Relaxed structures: Pnma FeB(001) on Pm-3m Cu3Au(111)

3 cells of FeB(001) on 2 of Cu3Au(111), with [100] along [10-1]; the film is strained by +4.3% and −3.8% in the plane and −0.3% along its normal. The learned potential PET-MAD placed the film on the substrate, for up to three pairs of terminations. DFT then relaxed up to 6 Å on each side of the interface, with the rest of the substrate held and the rest of the film rigid, and the same atoms of each slab alone.

The interface (12 Au, 36 B, 36 Cu and 36 Fe atoms), relaxed in r2SCAN+rVV10:
120
Lattice="5.2693 0 0 0 9.1267 0 0 0 38.4" pbc="T T F"
Au 2.637 1.525 7.283
Au 0.002 6.088 7.283
Cu 0.002 1.471 7.397
Cu 1.362 3.831 7.398
Cu 3.909 3.833 7.397
Cu 2.636 6.034 7.397
Cu 1.274 8.397 7.397
Cu 3.997 8.395 7.398
Cu 1.331 0.769 9.481
Cu 3.94 0.771 9.483
Au 0.002 3.044 9.498
Cu 2.636 3.032 9.48
Cu 1.305 5.335 9.483
Cu 3.965 5.333 9.481
Cu 0.001 7.595 9.48
Au 2.637 7.608 9.498
Au 0.001 0.002 11.617
Cu 2.635 0.004 11.619
Cu 1.32 2.282 11.62
Cu 3.948 2.281 11.618
Cu 0 4.567 11.619
Au 2.635 4.565 11.617
Cu 1.314 6.845 11.618
Cu 3.954 6.845 11.62
Cu 0.021 1.508 13.722
Au 2.631 1.515 13.738
Cu 1.28 3.816 13.699
Cu 3.963 3.811 13.72
Au 5.256 6.084 13.804
Cu 3.905 8.305 13.752
Cu 1.333 8.35 13.816
Cu 2.611 6.065 13.86
Cu 4.035 0.699 15.712
Cu 2.566 3.228 15.712
Au 5.268 3.025 15.855
Cu 0.048 7.647 15.91
Cu 1.442 0.84 15.987
Cu 3.908 5.317 15.987
Cu 1.206 5.399 16.072
Au 2.664 7.616 16.106
Cu 3.536 2.152 17.598
Au 5.145 0.116 17.938
Cu 5.09 4.24 18.078
Au 2.455 4.404 18.107
Cu 4.344 6.678 18.061
Cu 2.488 0.09 18.267
Cu 1.655 6.879 18.445
Cu 1.297 2.204 18.909
Fe 3.835 2.158 19.997
B 0.107 3.691 20.049
B 0.144 6.714 19.973
B 0.13 0.635 20.051
Fe 3.872 5.252 20.095
Fe 3.849 8.183 20.075
B 0.548 5.212 20.846
B 0.548 8.236 20.84
B 0.502 2.164 20.903
Fe 2.019 0.622 20.981
Fe 2.013 3.71 20.991
Fe 1.994 6.727 21.019
Fe 4.667 0.63 22.038
B 3.132 2.165 22.043
Fe 4.668 3.694 22.041
Fe 4.67 6.735 22.037
B 3.132 5.213 22.073
B 3.126 8.245 22.071
B 2.758 0.649 22.968
Fe 1.238 2.165 23.003
B 2.76 3.682 22.971
Fe 1.237 5.203 23.012
B 2.76 6.73 22.987
Fe 1.234 8.256 23.011
Fe 3.888 2.164 24.045
Fe 3.897 5.206 24.049
Fe 3.895 8.255 24.049
B 0.125 0.648 24.104
B 0.125 3.684 24.104
B 0.126 6.73 24.106
Fe 2.021 0.645 25.037
B 0.517 2.166 25.019
Fe 2.021 3.687 25.037
B 0.517 5.208 25.019
Fe 2.021 6.73 25.037
B 0.517 8.251 25.019
Fe 4.655 0.645 26.1
B 3.152 2.166 26.118
Fe 4.655 3.687 26.1
B 3.152 5.208 26.118
Fe 4.655 6.73 26.1
B 3.152 8.251 26.118
B 2.776 0.645 27.047
B 2.776 3.687 27.047
B 2.776 6.73 27.047
Fe 1.272 2.166 27.065
Fe 1.272 5.208 27.065
Fe 1.272 8.251 27.065
B 0.141 0.645 28.145
Fe 3.907 2.166 28.128
B 0.141 3.687 28.145
Fe 3.907 5.208 28.128
B 0.141 6.73 28.145
Fe 3.907 8.251 28.128
Fe 2.021 0.645 29.092
B 0.517 2.166 29.074
Fe 2.021 3.687 29.092
B 0.517 5.208 29.074
Fe 2.021 6.73 29.092
B 0.517 8.251 29.074
Fe 4.655 0.645 30.155
B 3.152 2.166 30.173
Fe 4.655 3.687 30.155
B 3.152 5.208 30.173
Fe 4.655 6.73 30.155
B 3.152 8.251 30.173
B 2.776 0.645 31.102
Fe 1.272 2.166 31.12
B 2.776 3.687 31.102
Fe 1.272 5.208 31.12
B 2.776 6.73 31.102
Fe 1.272 8.251 31.12

The strained slab of Pnma FeB(001) alone (36 B and 36 Fe atoms), relaxed in r2SCAN+rVV10:
72
Lattice="5.2693 0 0 0 9.1267 0 0 0 25.6" pbc="T T F"
B 0.117 0.646 7.263
Fe 3.835 2.167 7.305
B 0.117 3.688 7.263
Fe 3.835 5.209 7.305
B 0.117 6.73 7.263
Fe 3.835 8.252 7.305
B 0.688 2.167 7.594
B 0.688 5.209 7.594
B 0.688 8.252 7.594
Fe 1.99 0.646 8.269
Fe 1.99 3.688 8.269
Fe 1.99 6.731 8.269
Fe 4.656 0.646 9.253
B 3.116 2.167 9.313
Fe 4.656 3.688 9.253
B 3.116 5.209 9.313
Fe 4.656 6.731 9.253
B 3.116 8.252 9.313
B 2.759 0.646 10.235
B 2.759 3.688 10.235
B 2.759 6.731 10.235
Fe 1.211 2.167 10.25
Fe 1.211 5.209 10.25
Fe 1.211 8.252 10.25
B 0.109 0.646 11.343
Fe 3.879 2.167 11.278
B 0.109 3.688 11.343
Fe 3.879 5.209 11.278
B 0.109 6.731 11.343
Fe 3.879 8.252 11.278
Fe 2.003 0.646 12.269
B 0.499 2.167 12.251
Fe 2.003 3.688 12.269
B 0.499 5.209 12.251
Fe 2.003 6.73 12.269
B 0.499 8.252 12.251
Fe 4.637 0.646 13.331
B 3.134 2.167 13.349
Fe 4.637 3.688 13.331
B 3.134 5.209 13.349
Fe 4.637 6.73 13.331
B 3.134 8.252 13.349
B 2.758 0.646 14.278
Fe 1.254 2.167 14.296
B 2.758 3.688 14.278
Fe 1.254 5.209 14.296
B 2.758 6.73 14.278
Fe 1.254 8.252 14.296
B 0.123 0.646 15.377
Fe 3.889 2.167 15.359
B 0.123 3.688 15.377
Fe 3.889 5.209 15.359
B 0.123 6.73 15.377
Fe 3.889 8.252 15.359
Fe 2.003 0.646 16.324
B 0.499 2.167 16.306
Fe 2.003 3.688 16.324
B 0.499 5.209 16.306
Fe 2.003 6.73 16.324
B 0.499 8.252 16.306
Fe 4.637 0.646 17.387
B 3.134 2.167 17.405
Fe 4.637 3.688 17.387
B 3.134 5.209 17.405
Fe 4.637 6.73 17.387
B 3.134 8.252 17.405
B 2.758 0.646 18.334
B 2.758 3.688 18.334
B 2.758 6.73 18.334
Fe 1.254 2.167 18.352
Fe 1.254 5.209 18.352
Fe 1.254 8.252 18.352

The interface (12 Au, 36 B, 36 Cu and 36 Fe atoms), relaxed in r2SCAN+rVV10:
120
Lattice="5.2693 0 0 0 9.1267 0 0 0 38.4" pbc="T T F"
Au 2.637 1.525 7.225
Au 0.002 6.088 7.225
Cu 0.002 1.471 7.34
Cu 1.362 3.831 7.341
Cu 3.909 3.833 7.34
Cu 2.636 6.034 7.34
Cu 1.274 8.397 7.34
Cu 3.997 8.395 7.341
Cu 1.331 0.769 9.424
Cu 3.94 0.771 9.425
Au 0.002 3.044 9.441
Cu 2.636 3.032 9.423
Cu 1.305 5.335 9.425
Cu 3.965 5.333 9.424
Cu 0.001 7.595 9.423
Au 2.637 7.608 9.441
Au 0.001 0.002 11.559
Cu 2.635 0.004 11.562
Cu 1.32 2.282 11.563
Cu 3.948 2.281 11.561
Cu 0 4.567 11.562
Au 2.635 4.565 11.559
Cu 1.314 6.845 11.561
Cu 3.954 6.845 11.563
Cu 0.025 1.507 13.7
Au 2.65 1.519 13.695
Cu 1.305 3.789 13.711
Cu 3.965 3.787 13.721
Cu 2.619 6.063 13.746
Au 5.266 6.057 13.718
Cu 3.911 8.315 13.685
Cu 1.301 8.361 13.738
Cu 4.02 0.67 15.732
Cu 2.611 3.121 15.83
Cu 5.243 7.548 15.819
Cu 1.493 0.827 15.907
Au 0 2.972 15.897
Cu 1.272 5.309 15.929
Cu 3.917 5.296 15.876
Au 2.582 7.577 15.935
Cu 3.638 1.996 17.787
Au 0.095 9.093 17.827
Cu 5.221 4.428 17.99
Cu 4.024 6.762 17.963
Au 2.558 4.55 18.093
Cu 2.623 8.86 18.249
Cu 1.226 2.23 18.297
Cu 1.114 6.804 18.901
B 3.025 0.926 19.889
B 3.001 6.938 19.864
Fe 4.484 2.382 19.985
Fe 4.399 5.422 20.031
Fe 4.382 8.431 20.022
B 3.067 3.854 20.093
Fe 1.905 2.357 20.921
Fe 1.899 5.38 20.917
Fe 1.904 8.483 20.881
B 0.348 0.847 20.993
B 0.352 3.881 20.994
B 0.35 6.923 20.975
B 5.26 2.359 21.897
B 5.266 5.4 21.909
B 0.006 8.447 21.889
Fe 3.724 0.834 21.971
Fe 3.76 3.883 22.026
Fe 3.715 6.923 21.968
Fe 1.108 0.83 22.983
B 2.613 2.36 23.027
Fe 1.108 3.881 22.988
B 2.612 5.394 23.03
Fe 1.109 6.928 22.972
B 2.61 8.445 23.029
B 2.987 0.836 23.958
Fe 4.509 2.345 23.977
B 2.991 3.877 23.972
Fe 4.511 5.414 23.976
B 2.985 6.921 23.959
Fe 4.508 8.44 23.966
B 0.357 0.836 25.046
Fe 1.861 2.357 25.028
B 0.357 3.878 25.046
Fe 1.861 5.399 25.028
B 0.357 6.921 25.046
Fe 1.861 8.442 25.028
Fe 3.747 0.836 25.992
B 5.25 2.357 25.974
Fe 3.747 3.878 25.992
B 5.25 5.399 25.974
Fe 3.747 6.921 25.992
B 5.25 8.442 25.974
Fe 1.112 0.836 27.055
B 2.616 2.357 27.073
Fe 1.112 3.878 27.055
B 2.616 5.399 27.073
Fe 1.112 6.921 27.055
B 2.616 8.442 27.073
B 2.992 0.836 28.002
Fe 4.495 2.357 28.02
B 2.992 3.878 28.002
Fe 4.495 5.399 28.02
B 2.992 6.921 28.002
Fe 4.495 8.442 28.02
B 0.357 0.836 29.101
Fe 1.861 2.357 29.083
B 0.357 3.878 29.101
Fe 1.861 5.399 29.083
B 0.357 6.921 29.101
Fe 1.861 8.442 29.083
Fe 3.747 0.836 30.048
B 5.25 2.357 30.03
Fe 3.747 3.878 30.048
B 5.25 5.399 30.03
Fe 3.747 6.921 30.048
B 5.25 8.442 30.03
Fe 1.112 0.836 31.11
B 2.616 2.357 31.128
Fe 1.112 3.878 31.11
B 2.616 5.399 31.128
Fe 1.112 6.921 31.11
B 2.616 8.442 31.128

The strained slab of Pnma FeB(001) alone (36 B and 36 Fe atoms), relaxed in r2SCAN+rVV10:
72
Lattice="5.2693 0 0 0 9.1267 0 0 0 25.6" pbc="T T F"
B 2.994 0.814 7.311
Fe 4.307 2.336 7.321
B 2.994 3.857 7.311
Fe 4.307 5.378 7.321
B 2.994 6.899 7.311
Fe 4.307 8.42 7.321
B 0.354 0.814 8.191
Fe 1.93 2.336 8.215
B 0.354 3.857 8.191
Fe 1.93 5.378 8.215
B 0.354 6.899 8.191
Fe 1.93 8.42 8.215
B 0.013 2.336 9.127
B 0.013 5.378 9.127
B 0.013 8.42 9.127
Fe 3.757 0.814 9.301
Fe 3.757 3.857 9.301
Fe 3.757 6.899 9.301
Fe 1.107 0.814 10.236
Fe 1.107 3.857 10.236
Fe 1.107 6.899 10.236
B 2.619 2.335 10.338
B 2.619 5.378 10.338
B 2.619 8.42 10.338
B 2.985 0.814 11.264
Fe 4.527 2.335 11.255
B 2.985 3.857 11.264
Fe 4.527 5.378 11.255
B 2.985 6.899 11.264
Fe 4.527 8.42 11.255
B 0.356 0.814 12.336
Fe 1.86 2.335 12.318
B 0.356 3.857 12.336
Fe 1.86 5.378 12.318
B 0.356 6.899 12.336
Fe 1.86 8.42 12.318
Fe 3.746 0.814 13.283
B 5.25 2.335 13.264
Fe 3.746 3.857 13.283
B 5.25 5.378 13.264
Fe 3.746 6.899 13.283
B 5.25 8.42 13.264
Fe 1.111 0.814 14.345
Fe 1.111 3.857 14.345
Fe 1.111 6.899 14.345
B 2.615 2.335 14.363
B 2.615 5.378 14.363
B 2.615 8.42 14.363
B 2.991 0.814 15.292
Fe 4.495 2.335 15.31
B 2.991 3.857 15.292
Fe 4.495 5.378 15.31
B 2.991 6.899 15.292
Fe 4.495 8.42 15.31
B 0.356 0.814 16.391
Fe 1.86 2.335 16.373
B 0.356 3.857 16.391
Fe 1.86 5.378 16.373
B 0.356 6.899 16.391
Fe 1.86 8.42 16.373
Fe 3.746 0.814 17.338
B 5.25 2.335 17.32
Fe 3.746 3.857 17.338
B 5.25 5.378 17.32
Fe 3.746 6.899 17.338
B 5.25 8.42 17.32
Fe 1.111 0.814 18.4
B 2.615 2.335 18.418
Fe 1.111 3.857 18.4
B 2.615 5.378 18.418
Fe 1.111 6.899 18.4
B 2.615 8.42 18.418
